Relaxed structures: P21/m HfSe3(001) on Fd-3m Si(110)

3 cells of HfSe3(001) on 3 of Si(110), with [1-10] along [1-1-2]; the film is strained by +3.1% and +1.0% in the plane and −0.8% along its normal. The learned potential PET-MAD placed the film on the substrate, for up to three pairs of terminations. DFT then relaxed up to 6 Å on each side of the interface, with the rest of the substrate held and the rest of the film rigid, and the same atoms of each slab alone.

The interface (6 H, 18 Hf, 54 Se and 72 Si atoms), relaxed in r2SCAN+rVV10:
150
Lattice="3.8403 5.431 0 -7.6806 5.431 0 0 0 64" pbc="T T F"
H 0.008 2.223 7.338
H -5.749 4.58 7.338
H -1.909 4.58 7.338
H 1.932 4.58 7.338
H -3.832 7.654 7.338
H 0.008 7.654 7.338
Si 0.008 1.355 8.555
Si -5.753 5.451 8.554
Si -1.913 5.451 8.554
Si 1.927 5.451 8.554
Si -3.832 6.786 8.555
Si 0.008 6.786 8.555
Si -3.835 2.723 10.454
Si 0.006 2.723 10.454
Si -5.754 4.077 10.453
Si -1.914 4.077 10.453
Si 1.927 4.077 10.453
Si -3.835 8.154 10.454
Si 0.004 1.359 12.367
Si -5.758 5.435 12.368
Si -1.918 5.435 12.368
Si 1.922 5.435 12.368
Si -3.836 6.79 12.367
Si 0.004 6.79 12.367
Si -3.84 2.716 14.281
Si 0 2.716 14.281
Si -5.76 4.073 14.281
Si -1.92 4.073 14.281
Si 1.92 4.073 14.281
Si -3.84 8.146 14.281
Si 0 1.358 16.201
Si -5.76 5.431 16.201
Si -1.92 5.431 16.201
Si 1.92 5.431 16.201
Si -3.84 6.789 16.201
Si 0 6.789 16.201
Si -3.84 2.716 18.122
Si 0 2.716 18.122
Si -5.76 4.073 18.122
Si -1.92 4.073 18.122
Si 1.92 4.073 18.122
Si -3.84 8.146 18.122
Si 0 1.358 20.042
Si -5.76 5.431 20.042
Si -1.92 5.431 20.042
Si 1.92 5.431 20.042
Si -3.84 6.789 20.042
Si 0 6.789 20.042
Si -3.84 2.716 21.962
Si 0 2.716 21.962
Si -5.76 4.073 21.962
Si -1.92 4.073 21.962
Si 1.92 4.073 21.962
Si -3.84 8.146 21.962
Si 0 1.358 23.882
Si -5.76 5.431 23.882
Si -1.92 5.431 23.882
Si 1.92 5.431 23.882
Si -3.84 6.789 23.882
Si 0 6.789 23.882
Si -3.831 2.717 25.828
Si 0.033 2.675 25.843
Si -1.885 4.035 25.773
Si 1.925 4.059 25.77
Si -3.833 8.143 25.775
Si -1.914 9.498 25.837
Si -1.881 5.408 27.648
Si 1.93 5.459 27.638
Si -3.806 6.716 27.624
Si 0.045 1.285 27.789
Si -5.72 5.364 27.825
Si 0.011 6.785 27.766
Si 1.948 3.995 29.407
Si -3.845 8.107 29.466
Si 0.015 2.763 29.617
Si -1.891 4.076 29.551
Si -3.783 2.716 29.718
Si -1.912 9.392 29.777
Se -4.421 6.575 31.033
Se -1.412 5.553 31.197
Se 2.418 5.001 31.346
Se 0.628 7.612 31.92
Se 0.009 2.5 31.95
Se -2.289 9.74 32.089
Hf 0.47 4.946 33.03
Hf -5.772 6.717 33.276
Hf -0.754 8.53 33.833
Se -3.35 7.566 34.34
Se -2.141 4.015 34.383
Se 3.022 5.802 34.355
Se 1.096 3.12 35.13
Se -0.157 6.493 35.317
Se -5.386 5.041 35.397
Hf -1.504 2.16 36.28
Hf -2.784 5.781 36.28
Hf -4.065 9.401 36.28
Se 0.217 0.82 37.871
Se -3.22 3.509 37.888
Se -1.063 4.44 37.871
Se 1.901 5.319 37.888
Se -4.5 7.13 37.888
Se -2.343 8.061 37.871
Se -1.202 2.172 41.139
Se 0.946 3.127 41.102
Se -5.454 4.938 41.102
Se -2.482 5.793 41.139
Se -0.334 6.748 41.102
Se -3.762 9.414 41.139
Hf 0.526 0.842 42.723
Hf -0.754 4.463 42.723
Hf -2.034 8.083 42.723
Se -3.316 3.557 43.69
Se 1.804 5.367 43.69
Se -4.597 7.178 43.69
Se -0.114 2.653 44.655
Se -1.394 6.274 44.655
Se -2.674 9.894 44.655
Hf 2.444 3.556 45.624
Hf -3.957 5.366 45.624
Hf 1.164 7.177 45.624
Se -2.235 4.026 47.216
Se 0.728 4.905 47.233
Se 2.885 5.836 47.216
Se -5.672 6.715 47.233
Se -3.515 7.647 47.216
Se -0.552 8.525 47.233
Se -0.226 2.713 50.446
Se -1.506 6.334 50.446
Se -2.786 9.954 50.446
Se -2.374 1.758 50.484
Se -3.654 5.379 50.484
Se -4.935 8.999 50.484
Hf -1.927 4.048 52.068
Hf 3.194 5.859 52.068
Hf -3.207 7.669 52.068
Se 0.629 4.953 53.04
Se -5.772 6.763 53.04
Se -0.651 8.574 53.04
Se -1.288 2.238 54
Se -2.568 5.859 54
Se -3.848 9.48 54
Hf 1.261 3.143 54.98
Hf -5.139 4.953 54.98
Hf -0.019 6.763 54.98
Se -3.383 3.529 56.555
Se -0.484 4.567 56.567
Se 1.737 5.34 56.555
Se -6.884 6.377 56.567
Se -4.663 7.15 56.555
Se -1.764 8.188 56.567

The strained slab of P21/m HfSe3(001) alone (18 Hf and 54 Se atoms), relaxed in r2SCAN+rVV10:
72
Lattice="3.8403 5.431 0 -7.6806 5.431 0 0 0 38.4" pbc="T T F"
Se 0.073 2.329 6.811
Se -4.103 4.913 6.817
Se -1.207 5.949 6.812
Se 1.018 6.723 6.817
Se -5.383 8.533 6.818
Se -2.487 9.57 6.812
Hf 0.543 4.526 8.399
Hf -5.858 6.336 8.399
Hf -0.737 8.146 8.399
Se -2.017 3.62 9.374
Se 3.103 5.431 9.375
Se -3.297 7.241 9.374
Se 1.184 2.716 10.336
Se -5.216 4.526 10.336
Se -0.095 6.336 10.336
Hf -1.376 1.81 11.308
Hf -2.656 5.431 11.308
Hf -3.936 9.051 11.308
Se -3.091 3.159 12.916
Se -0.934 4.09 12.899
Se 2.029 4.969 12.916
Se -7.335 5.9 12.899
Se -4.371 6.779 12.916
Se -2.214 7.711 12.899
Se 1.075 2.777 16.13
Se -5.326 4.587 16.13
Se -0.205 6.398 16.13
Se -1.074 1.822 16.167
Se -2.354 5.443 16.167
Se -3.634 9.064 16.167
Hf -0.626 4.112 17.751
Hf -7.026 5.923 17.751
Hf -1.906 7.733 17.751
Se -3.188 3.207 18.718
Se 1.933 5.017 18.718
Se -4.468 6.827 18.718
Se 0.015 2.303 19.683
Se -1.265 5.923 19.683
Se -2.545 9.544 19.683
Hf -3.828 5.016 20.652
Hf 1.292 6.826 20.652
Hf -5.108 8.637 20.652
Se -2.106 3.676 22.244
Se 3.014 5.486 22.244
Se -3.386 7.296 22.244
Se 0.857 4.554 22.261
Se -5.544 6.365 22.261
Se -0.423 8.175 22.261
Se -0.098 2.363 25.474
Se -3.526 5.029 25.512
Se -1.378 5.983 25.474
Se 1.594 6.839 25.512
Se -4.806 8.649 25.512
Se -2.658 9.604 25.474
Hf -1.798 3.698 27.096
Hf 3.322 5.508 27.096
Hf -3.078 7.319 27.096
Se 0.757 4.603 28.068
Se -5.643 6.413 28.068
Se -0.523 8.224 28.068
Se -1.16 1.888 29.028
Se -2.44 5.509 29.028
Se -3.72 9.13 29.028
Hf 1.39 2.793 30.008
Hf -5.011 4.603 30.008
Hf 0.11 6.413 30.008
Se -3.255 3.179 31.583
Se -0.355 4.217 31.595
Se 1.866 4.989 31.583
Se -6.756 6.027 31.595
Se -4.535 6.8 31.583
Se -1.635 7.837 31.595
